Relaxed structures from a DFT study of Si on B's site next to interstitial H in BN (F-43m)

They can include metastable forms, forms that only their symmetry keeps from distorting, and reference structures, such as a clean host or a free molecule. Many lattices were held, and may come from another functional. Learned potentials proposed many of the starting structures, and made any amorphous part.

A supercell with the defect (107 B, 1 H, 108 N and 1 Si atoms), relaxed in r2SCAN:
217
Lattice="0 10.8294 0 -10.8294 0 0 0 0 10.8294" pbc="T T T"
B -7.218 0.004 0.001
B -3.611 0.001 0.001
B -0.003 0.009 0.006
B -9.025 1.805 0.004
B -5.413 1.804 0.001
B -1.808 1.805 0.003
B -7.216 3.606 0.003
B -3.61 3.607 0.003
B -0.005 3.6 0.007
B -5.406 5.411 0.006
B -1.814 5.409 0.007
B -7.2 7.216 0.019
B -3.61 7.219 0.004
B -9.028 9.044 0.019
B -5.41 9.026 0.001
B -1.808 9.028 0.003
B -9.028 5.381 0.062
B -0.033 7.216 0.062
N -9.928 0.905 0.907
N -6.316 0.902 0.903
N -2.71 0.902 0.904
N -8.12 2.704 0.906
N -4.513 2.705 0.904
N -0.906 2.703 0.908
N -9.929 4.485 0.933
N -6.314 4.51 0.905
N -2.712 4.509 0.908
N -8.115 6.313 0.918
N -4.51 6.316 0.907
N -0.93 6.315 0.933
N -9.931 8.129 0.918
N -6.31 8.122 0.91
N -2.711 8.124 0.906
N -8.123 9.934 0.909
N -4.513 9.928 0.903
N -0.905 9.93 0.905
B -9.025 0.005 1.81
B -5.414 0.001 1.805
B -1.807 0.002 1.806
B -7.218 1.804 1.806
B -3.61 1.804 1.806
B -0.002 1.804 1.809
B -9.025 3.596 1.819
B -5.413 3.607 1.806
B -1.807 3.607 1.808
B -7.213 5.411 1.813
B -3.611 5.413 1.809
B -0.007 5.407 1.821
B -9.023 7.221 1.815
B -5.409 7.219 1.81
B -1.819 7.219 1.819
B -7.218 9.026 1.809
B -3.611 9.026 1.806
B -0.003 9.032 1.813
N -8.121 0.903 2.708
N -4.513 0.902 2.707
N -0.905 0.903 2.708
N -9.927 2.7 2.713
N -6.315 2.705 2.707
N -2.709 2.706 2.709
N -8.119 4.508 2.711
N -4.511 4.51 2.708
N -0.907 4.508 2.713
N -9.928 6.316 2.711
N -6.312 6.316 2.709
N -2.714 6.317 2.713
N -8.12 8.124 2.709
N -4.512 8.124 2.708
N -0.907 8.125 2.711
N -9.928 9.932 2.709
N -6.316 9.928 2.706
N -2.71 9.929 2.707
B -7.218 0.001 3.608
B -3.61 0.002 3.609
B -0.002 0.004 3.608
B -9.024 1.804 3.609
B -5.413 1.804 3.609
B -1.806 1.806 3.61
B -7.216 3.607 3.609
B -3.609 3.609 3.61
B 0 3.606 3.612
B -9.022 5.412 3.61
B -5.41 5.413 3.608
B -1.809 5.415 3.612
B -7.215 7.219 3.609
B -3.611 7.22 3.608
B -0.003 7.222 3.61
B -9.025 9.029 3.609
B -5.413 9.026 3.608
B -1.808 9.028 3.609
N -9.927 0.908 4.505
N -6.315 0.902 4.51
N -2.709 0.904 4.511
N -8.119 2.702 4.507
N -4.511 2.706 4.511
N -0.904 2.708 4.512
N -9.926 4.506 4.506
N -6.311 4.509 4.508
N -2.707 4.511 4.512
N -8.115 6.317 4.506
N -4.506 6.317 4.505
N -0.909 6.318 4.506
N -9.927 8.129 4.506
N -6.313 8.124 4.509
N -2.712 8.125 4.507
N -8.12 9.931 4.509
N -4.513 9.929 4.51
N -0.906 9.933 4.507
B -9.025 0.014 5.4
B -5.413 0.002 5.412
B -1.807 0.004 5.412
B -7.216 1.805 5.411
B -3.609 1.806 5.413
B 0 1.807 5.41
B -9.02 3.603 5.407
B -5.411 3.607 5.412
B -1.803 3.611 5.416
B -7.212 5.409 5.405
B -3.607 5.415 5.41
B 0 5.415 5.401
B -9.024 7.22 5.399
B -5.4 7.219 5.4
B -1.812 7.224 5.407
B -7.216 9.028 5.411
B -3.61 9.028 5.411
B -0.006 9.032 5.404
N -8.119 0.906 6.313
N -4.512 0.903 6.314
N -0.907 0.909 6.313
N -9.926 2.702 6.311
N -6.311 2.703 6.313
N -2.707 2.708 6.316
N -8.113 4.494 6.299
N -4.506 4.508 6.313
N -0.902 4.513 6.318
N -9.926 6.319 6.264
N -6.286 6.315 6.29
N -2.713 6.318 6.311
N -8.119 8.125 6.315
N -4.509 8.125 6.313
N -0.921 8.131 6.299
N -6.314 9.93 6.315
N -2.712 9.933 6.313
N -9.929 9.958 6.29
B -7.213 0.009 7.216
B -3.611 0.004 7.217
B -0.007 0.016 7.212
B -9.022 1.806 7.216
B -5.41 1.804 7.217
B -1.809 1.807 7.219
B -7.212 3.6 7.213
B -3.607 3.606 7.219
B 0 3.596 7.219
B -9.021 5.403 7.208
B -5.398 5.407 7.212
B -1.818 5.415 7.219
B -7.157 7.216 7.186
B -3.609 7.222 7.216
B -0.013 7.224 7.206
B -5.406 9.032 7.216
B -1.815 9.032 7.213
B -9.029 9.087 7.185
N -7.952 6.243 8.048
N -10.001 8.291 8.048
N -9.928 0.906 8.121
N -6.312 0.905 8.121
N -2.715 0.908 8.122
N -8.115 2.701 8.122
N -4.506 2.7 8.122
N -0.909 2.702 8.122
N -9.925 4.459 8.123
N -6.286 4.485 8.12
N -2.713 4.506 8.122
H -9.92 6.323 8.127
N -4.508 6.316 8.121
N -0.955 6.319 8.123
N -6.301 8.129 8.118
N -2.714 8.129 8.122
N -8.115 9.943 8.118
N -4.51 9.932 8.121
N -0.93 9.958 8.12
Si -9.105 7.139 8.944
B -9.023 0.01 9.025
B -5.409 0.005 9.024
B -1.819 0.014 9.023
B -7.215 1.805 9.024
B -3.611 1.804 9.025
B -0.003 1.806 9.026
B -9.024 3.595 9.025
B -5.4 3.596 9.023
B -1.812 3.603 9.028
B -7.157 5.381 9.02
B -3.609 5.412 9.026
B -0.012 5.403 9.028
B -5.404 7.221 9.025
B -1.82 7.221 9.025
B -7.2 9.044 9.021
B -3.61 9.029 9.024
B -0.034 9.087 9.02
N -8.12 0.905 9.929
N -4.512 0.903 9.928
N -0.907 0.906 9.93
N -9.927 2.701 9.934
N -6.313 2.704 9.929
N -2.712 2.702 9.93
N -8.119 4.51 9.93
N -4.508 4.508 9.93
N -0.92 4.495 9.935
N -6.301 6.313 9.934
N -2.713 6.317 9.934
N -4.51 8.124 9.929
N -0.904 8.125 9.93
N -9.931 9.943 9.934
N -6.31 9.934 9.926
N -2.711 9.931 9.929
N -8.088 8.156 9.96
N -10 6.244 10.096

A supercell with the defect (107 B, 108 N and 1 Si atoms, charge +1), relaxed in r2SCAN:
216
Lattice="0 10.8294 0 -10.8294 0 0 0 0 10.8294" pbc="T T T"
B -7.21 0 0
B -3.619 0 0
Si 0 0 0
B -5.415 1.808 0
B -1.844 1.844 0.003
B -7.209 3.62 -0.001
B -3.62 3.62 0
B 0 3.619 0
B -9.021 5.415 0
B -5.415 5.415 0
B -1.808 5.415 0
B -7.209 7.209 0
B -3.62 7.209 -0.001
B 0 7.21 0
B -8.985 8.985 0.003
B -5.415 9.022 0
N -6.316 0.903 0.903
N -2.713 0.904 0.904
N -8.107 2.722 0.903
N -4.515 2.709 0.903
N -0.905 2.712 0.904
N -9.926 4.513 0.903
N -6.314 4.515 0.903
N -2.71 4.514 0.903
N -8.12 6.315 0.903
N -4.515 6.314 0.903
N -0.903 6.316 0.903
N -9.925 8.117 0.904
N -6.315 8.12 0.903
N -2.722 8.107 0.903
N -8.117 9.925 0.904
N -4.514 9.926 0.903
N -9.859 0.97 0.97
N -0.971 9.859 0.971
B -5.415 0 1.808
B -1.844 0.003 1.844
B -7.209 1.809 1.809
B -3.618 1.811 1.811
B -0.003 1.844 1.844
B -9.02 3.62 1.809
B -5.414 3.613 1.807
B -1.811 3.618 1.811
B -7.216 5.415 1.807
B -3.613 5.414 1.807
B 0 5.415 1.808
B -9.018 7.211 1.811
B -5.415 7.216 1.807
B -1.809 7.209 1.809
B -10.827 8.985 1.844
B -7.211 9.018 1.811
B -3.62 9.02 1.809
B -8.985 10.826 1.844
N -8.107 0.903 2.722
N -4.515 0.903 2.71
N -0.905 0.904 2.712
N -9.926 2.722 2.722
N -6.315 2.709 2.709
N -2.709 2.709 2.709
N -8.12 4.514 2.709
N -4.513 4.513 2.708
N -0.904 4.514 2.71
N -9.926 6.315 2.71
N -6.317 6.316 2.708
N -2.709 6.315 2.709
N -8.12 8.12 2.709
N -4.514 8.12 2.709
N -0.904 8.107 2.722
N -9.925 9.925 2.712
N -6.315 9.926 2.71
N -2.722 9.926 2.722
B -7.21 -0.001 3.62
B -3.62 0.001 3.62
B 0 0 3.619
B -9.02 1.809 3.62
B -5.414 1.807 3.613
B -1.811 1.811 3.618
B -7.217 3.612 3.612
B -3.612 3.612 3.612
B 0 3.62 3.62
B -9.022 5.415 3.613
B -5.415 5.415 3.611
B -1.807 5.414 3.613
B -7.217 7.217 3.612
B -3.612 7.217 3.612
B 0.001 7.209 3.62
B -9.018 9.018 3.618
B -5.415 9.022 3.613
B -1.809 9.02 3.62
N -9.926 0.903 4.513
N -6.314 0.903 4.515
N -2.71 0.903 4.514
N -8.12 2.709 4.514
N -4.513 2.708 4.513
N -0.904 2.709 4.514
N -9.927 4.515 4.515
N -6.317 4.512 4.513
N -2.709 4.513 4.513
N -8.121 6.316 4.513
N -4.513 6.316 4.513
N -0.903 6.314 4.515
N -9.926 8.12 4.514
N -6.317 8.121 4.513
N -2.709 8.12 4.514
N -8.12 9.926 4.514
N -4.515 9.926 4.515
N -0.903 9.926 4.513
B -9.021 0 5.414
B -5.415 0 5.414
B -1.808 0 5.414
B -7.216 1.807 5.415
B -3.613 1.807 5.414
B 0 1.808 5.414
B -9.022 3.613 5.415
B -5.415 3.611 5.414
B -1.807 3.613 5.414
B -7.218 5.415 5.414
B -3.611 5.415 5.414
B 0 5.415 5.414
B -9.022 7.216 5.414
B -5.415 7.218 5.414
B -1.807 7.216 5.415
B -7.216 9.022 5.414
B -3.613 9.022 5.415
B 0 9.022 5.414
N -8.12 0.903 6.315
N -4.515 0.903 6.314
N -0.903 0.903 6.316
N -9.926 2.71 6.315
N -6.317 2.708 6.317
N -2.709 2.709 6.315
N -8.121 4.513 6.317
N -4.513 4.512 6.317
N -0.903 4.515 6.314
N -9.926 6.314 6.314
N -6.317 6.316 6.317
N -2.709 6.316 6.317
N -8.12 8.12 6.315
N -4.513 8.121 6.317
N -0.904 8.12 6.315
N -9.926 9.926 6.316
N -6.314 9.926 6.314
N -2.71 9.926 6.315
B -7.209 0.001 7.209
B -3.62 -0.001 7.209
B 0 0 7.21
B -9.018 1.811 7.211
B -5.415 1.807 7.216
B -1.809 1.809 7.209
B -7.217 3.612 7.217
B -3.612 3.612 7.217
B 0.001 3.62 7.209
B -9.022 5.414 7.216
B -5.415 5.415 7.218
B -1.807 5.415 7.216
B -7.217 7.217 7.217
B -3.612 7.217 7.217
B 0 7.209 7.209
B -9.02 9.02 7.209
B -5.414 9.022 7.216
B -1.811 9.018 7.211
N -9.925 0.904 8.117
N -6.315 0.903 8.12
N -2.722 0.903 8.107
N -8.12 2.709 8.12
N -4.514 2.709 8.12
N -0.904 2.722 8.107
N -9.926 4.514 8.12
N -6.317 4.513 8.121
N -2.709 4.514 8.12
N -8.12 6.315 8.12
N -4.513 6.316 8.121
N -0.904 6.315 8.12
N -9.926 8.107 8.107
N -6.315 8.12 8.12
N -2.709 8.12 8.12
N -8.107 9.926 8.107
N -4.515 9.926 8.12
N -0.904 9.925 8.117
B -8.985 0.003 8.985
B -5.415 0 9.021
B -10.826 1.844 8.985
B -7.211 1.811 9.018
B -3.62 1.809 9.02
B -9.018 3.618 9.018
B -5.415 3.613 9.022
B -1.809 3.62 9.02
B -7.216 5.414 9.022
B -3.613 5.415 9.022
B 0 5.415 9.021
B -9.02 7.209 9.02
B -5.414 7.216 9.022
B -1.811 7.211 9.018
B -7.209 9.02 9.02
B -3.618 9.018 9.018
B -0.003 8.985 8.985
B -1.844 10.826 8.985
N -8.117 0.904 9.925
N -4.513 0.903 9.926
N -0.97 0.97 9.859
N -9.925 2.712 9.925
N -6.315 2.709 9.926
N -2.722 2.722 9.926
N -8.12 4.514 9.926
N -4.515 4.515 9.926
N -0.903 4.513 9.926
N -9.926 6.316 9.926
N -6.314 6.314 9.926
N -2.71 6.315 9.926
N -8.107 8.107 9.926
N -4.515 8.12 9.926
N -0.905 8.117 9.925
N -9.859 9.859 9.859
N -6.316 9.926 9.926
N -2.713 9.925 9.925
B -8.985 1.844 10.826
B -1.844 8.985 10.826
